Relaxed surfaces of YCo4B2C (Cmmm)

Miller indices refer to the conventional cell with roughly a = 3.5 Å, b = 13.4 Å, c = 3.5 Å. A slab's termination, or an adsorbate's site, needn't be the most stable one. Unless it was free, the lattice is the bulk crystal's, which may come from another functional.

A (131) slab (20 B, 10 C, 40 Co and 10 Y atoms), relaxed in r2SCAN:
80
Lattice="5.0136 0 0 -2.5058 15.8093 0 0 0 25.5211" pbc="T T F"
B 3.759 6.479 7.901
B 2.506 14.384 7.901
C -1.241 7.876 8.238
C -2.494 15.78 8.238
Co -0.021 4.912 8.315
Co 2.535 4.916 8.33
Co -1.274 12.817 8.315
Co 1.282 12.821 8.33
Y 1.262 7.826 8.398
Y 0.009 15.731 8.398
Co 3.765 2.83 8.5
Co 1.242 2.892 8.507
Co 2.512 10.735 8.5
Co -0.011 10.797 8.507
B 0.028 1.199 9.065
B -1.225 9.103 9.065
B 1.261 5.449 9.885
B 0.008 13.353 9.885
Co 2.528 3.736 10.37
Co -0.01 3.799 10.39
Co 1.275 11.64 10.37
Co -1.263 11.703 10.39
C 1.265 6.744 10.579
C 0.013 14.649 10.579
Co 3.784 1.716 10.671
Co 1.254 1.752 10.701
Y 3.772 6.802 10.654
Co 2.531 9.621 10.671
Co 0.001 9.657 10.701
Y 2.519 14.707 10.654
B 2.511 0.138 11.287
B 1.258 8.042 11.287
B 3.747 4.216 12.072
B 2.494 12.121 12.072
Co -0.003 2.532 12.542
Co -1.255 10.437 12.542
Co 2.506 2.563 12.566
Co 1.254 10.467 12.566
Y 1.253 5.52 12.761
C 3.76 5.52 12.761
Y 0 13.424 12.761
C 2.507 13.424 12.761
Co 1.253 0.572 12.955
Co 3.762 0.602 12.979
Co 0 8.477 12.955
Co 2.509 8.507 12.979
B 3.773 6.823 13.449
B 2.52 14.728 13.449
B 1.248 2.997 14.234
B -0.005 10.902 14.234
Co 2.506 1.383 14.82
Co 1.253 9.287 14.82
Co -0.025 1.419 14.85
Y 3.748 4.237 14.867
C 1.241 4.295 14.942
Co -1.278 9.323 14.85
Y 2.495 12.142 14.867
C -0.012 12.2 14.942
Co 2.517 7.241 15.131
Co 1.264 15.145 15.131
Co -0.021 7.304 15.151
Co -1.274 15.208 15.151
B 1.246 5.591 15.636
B -0.007 13.495 15.636
B 3.731 1.936 16.456
B 2.478 9.841 16.456
Co 2.518 0.242 17.014
Co -0.006 0.305 17.021
Co 1.265 8.147 17.014
Co -1.259 8.209 17.021
Y 1.244 3.213 17.123
Y -0.008 11.118 17.123
Co -0.029 6.124 17.191
Co 2.528 6.127 17.206
Co -1.282 14.028 17.191
Co 1.275 14.032 17.206
C 3.747 3.164 17.283
C 2.494 11.068 17.283
B 3.761 4.56 17.62
B 2.509 12.465 17.62

A (111) slab (20 B, 10 C, 40 Co and 10 Y atoms), relaxed in r2SCAN:
80
Lattice="5.0136 0 0 -2.5065 14.1301 0 0 0 26.6886" pbc="T T F"
Co 1.195 2.952 7.814
Co 2.449 10.018 7.814
Co 3.7 2.835 7.897
Co -0.061 9.901 7.897
C 1.279 6.963 8.231
C -2.481 14.028 8.23
B 1.241 5.529 8.361
Y -1.235 7.01 8.444
B 2.495 12.593 8.362
Y 0.019 14.075 8.445
B 0.018 1.337 8.517
B 1.271 8.403 8.517
Co -0.072 4.313 9.222
Co 1.181 11.378 9.222
Co 2.491 4.26 9.265
Co -1.269 11.325 9.265
Co 3.822 2.316 10.107
Co 1.256 2.396 10.084
Co 0.062 9.381 10.107
Co 2.51 9.461 10.084
B 3.745 5.21 10.661
B -0.015 12.275 10.662
Y 1.252 6.639 10.878
C 3.753 6.662 10.891
C -0.007 13.727 10.891
Y 2.506 13.704 10.878
B 2.513 1.046 11.131
B -1.247 8.11 11.131
Co 0.007 3.744 11.624
Co 2.523 3.753 11.638
Co -1.237 10.818 11.638
Co 1.261 10.809 11.624
Co 1.25 1.945 12.596
Co 3.775 1.988 12.593
Co 2.503 9.01 12.596
Co 0.015 9.053 12.593
B 1.268 4.734 13.044
B 2.522 11.799 13.045
C 1.253 6.175 13.344
Y 3.76 6.175 13.344
Y 0 13.241 13.344
C 2.506 13.241 13.344
B -0.016 0.553 13.644
B 1.238 7.617 13.644
Co 0.002 3.341 14.093
Co 2.491 3.298 14.096
Co -1.269 10.364 14.096
Co 1.256 10.407 14.093
Co 1.245 1.542 15.064
Co 3.742 1.533 15.051
Co -0.018 8.598 15.051
Co 2.499 8.607 15.064
B 3.753 4.241 15.558
B -0.007 11.306 15.558
Y 1.254 5.712 15.81
C 3.767 5.689 15.798
C 0.007 12.754 15.798
Y 2.507 12.777 15.811
B 2.52 0.076 16.027
B -1.24 7.141 16.027
Co -0.004 2.891 16.605
Co 2.443 2.97 16.582
Co -1.316 10.035 16.582
Co 1.25 9.956 16.605
Co 3.775 1.026 17.424
Co 0.014 8.092 17.423
Co 1.325 0.973 17.467
Co 2.578 8.038 17.466
B 1.234 3.949 18.172
Y 3.741 5.341 18.244
B 2.488 11.013 18.172
Y -0.019 12.406 18.244
B 1.265 6.823 18.327
B 2.518 13.887 18.327
C 1.227 5.389 18.458
C 2.48 12.453 18.458
Co 2.566 2.451 18.792
Co -1.194 9.516 18.792
Co 0.057 2.334 18.875
Co 1.31 9.398 18.874

A (101) slab (20 B, 10 C, 40 Co and 10 Y atoms), relaxed in r2SCAN:
80
Lattice="5.0136 0 0 0 13.906 0 0 0 29.0873" pbc="T T F"
C 0.013 0 7.62
Y 2.524 0.001 7.796
B 5.009 12.489 7.95
B 5.01 1.417 7.95
Co 1.267 2.631 8.978
Co 3.767 2.605 9.018
Co 1.267 11.276 8.978
Co 3.768 11.302 9.019
Co 2.508 9.631 10.149
C 2.514 0.001 10.218
B 2.513 1.47 10.204
Co 0.022 4.25 10.194
Co 2.508 4.273 10.151
Co 0.022 9.655 10.195
B 2.514 12.437 10.203
Y 0.01 0.002 10.276
C 1.271 6.953 11.243
Co 1.256 2.664 11.44
Co 3.775 2.712 11.45
B 1.269 5.494 11.425
Y 3.773 6.952 11.41
B 1.268 8.411 11.425
Co 1.256 11.242 11.439
Co 3.776 11.194 11.448
C 0.004 0 12.743
B 5.007 1.472 12.686
Co 0.013 4.333 12.666
Co 2.513 4.291 12.668
Co 0.014 9.574 12.665
Co 2.514 9.616 12.666
B 5.009 12.433 12.685
Y 2.515 13.904 12.704
Co 1.253 2.706 13.924
Co 3.754 2.653 13.928
B 3.761 5.483 13.891
Y 1.265 6.954 13.868
C 3.773 6.954 13.881
B 3.763 8.424 13.891
Co 1.253 11.199 13.923
Co 3.755 11.25 13.927
C 2.492 -0.001 15.206
Y 5 -0.001 15.219
B 2.504 1.47 15.196
Co 5.012 4.247 15.163
Co 2.511 4.3 15.16
Co 2.51 9.609 15.16
Co 5.012 9.66 15.164
B 2.502 12.435 15.197
C 1.248 6.953 16.344
Co 1.239 2.62 16.422
Co 3.752 2.662 16.419
B 1.258 5.481 16.401
Y 3.75 6.955 16.384
B 1.256 8.426 16.402
Co 3.752 11.243 16.421
Co 1.238 11.285 16.422
Co 2.49 4.241 17.638
Co 5.009 4.289 17.647
Co 5.009 9.617 17.648
Co 2.489 9.665 17.64
Y 2.492 0.001 17.678
B 4.996 1.459 17.662
B 4.997 12.448 17.663
C 4.994 0 17.845
Y 1.242 6.951 18.811
Co 1.23 2.703 18.893
Co 3.757 2.68 18.936
B 3.752 5.483 18.884
C 3.751 6.952 18.869
B 3.751 8.422 18.884
Co 1.23 11.204 18.892
Co 3.757 11.228 18.938
Co 2.498 4.348 20.07
Co 4.998 4.322 20.11
Co 2.497 9.557 20.068
Co 4.998 9.583 20.11
B 1.255 5.536 21.137
B 1.256 8.37 21.138
Y 3.741 6.952 21.291
C 1.238 6.953 21.467

A (151) slab (24 B, 12 C, 48 Co and 12 Y atoms, net moment 2.4 μB), relaxed in r2SCAN:
96
Lattice="5.0136 0 0 -2.5052 18.721 0 0 0 26.4723" pbc="T T F"
C 3.887 4.367 7.694
Y 1.31 4.416 7.754
Co -0.062 7.028 8.489
Co -1.256 16.44 8.541
Co 1.318 16.461 8.496
Co 2.498 7.086 8.556
B 1.298 1.288 8.715
Co 1.205 9.046 8.729
Co 3.777 9.067 8.698
B 2.445 10.622 8.685
Co 0.024 18.42 8.734
B 3.672 5.322 8.775
Co 2.491 18.463 8.751
B 0.043 15.066 9.098
C 1.275 2.572 9.384
C 2.533 11.873 9.368
Y 3.777 2.614 9.472
Y 0.028 12.047 9.491
B 1.282 3.651 10.437
Co -0.014 5.398 10.423
Co 2.442 5.393 10.399
B -0.034 9.198 10.393
B 2.557 12.976 10.353
Co -1.27 14.661 10.404
Co 1.376 14.677 10.405
B 1.265 18.532 10.421
Co 1.21 7.421 10.503
Co 3.735 7.439 10.54
Co 0.041 16.742 10.544
Co 2.542 16.773 10.523
C -0.008 10.323 11.329
C 3.782 0.939 11.365
Y 1.276 0.959 11.399
Y 2.501 10.319 11.397
Co 0.014 3.734 12.185
Co 2.492 3.772 12.234
Co -1.269 13.116 12.238
Co 1.298 13.082 12.172
B 3.776 2.046 12.331
B 2.474 7.543 12.255
B -0.002 11.41 12.318
B -1.218 16.899 12.273
Co 1.21 5.847 12.427
Co 3.733 5.774 12.393
Co 0.017 15.124 12.417
Co 2.511 15.229 12.433
C 2.476 8.648 13.23
Y -0.025 8.674 13.235
C -1.222 18.014 13.242
Y 1.279 17.988 13.238
Co 2.549 2.094 14.045
Co -1.258 11.433 14.039
Co 0.026 2.168 14.079
B -0.017 5.895 14.141
Co 1.237 11.539 14.056
B 1.284 0.399 14.217
Co 1.267 4.17 14.238
B 2.472 9.764 14.199
Co 2.523 13.547 14.234
B 1.255 15.252 14.155
Co 3.745 4.207 14.287
Co -0.044 13.581 14.3
C -0.023 7.003 15.107
Y 2.482 6.982 15.073
Y -1.248 16.343 15.075
C 1.261 16.34 15.143
Co 0.024 0.503 15.933
Co -1.288 9.889 15.95
Co 1.213 9.921 15.929
Co 2.548 0.521 15.969
Co 3.773 2.543 16.05
B 2.476 4.291 16.036
Co 1.316 2.548 16.073
B -0.011 8.13 16.051
Co -0.122 11.986 16.068
Co 2.524 12.002 16.068
B -1.303 13.687 16.12
B 1.287 17.464 16.08
Y -0.018 5.328 17.001
Y 1.225 14.616 16.981
C 2.484 5.37 17.089
C -1.279 14.79 17.105
B 1.211 11.597 17.374
B 0.087 2.62 17.697
Co 1.229 8.242 17.739
Co 3.776 8.2 17.722
Co 0.049 17.616 17.744
B 2.46 6.654 17.758
B -1.192 16.04 17.788
Co 2.49 17.595 17.774
Co 1.261 0.856 17.916
Co 2.509 10.222 17.931
Co 3.82 0.913 17.983
Co -0.064 10.201 17.976
Y 2.449 3.525 18.719
C -0.128 3.574 18.778
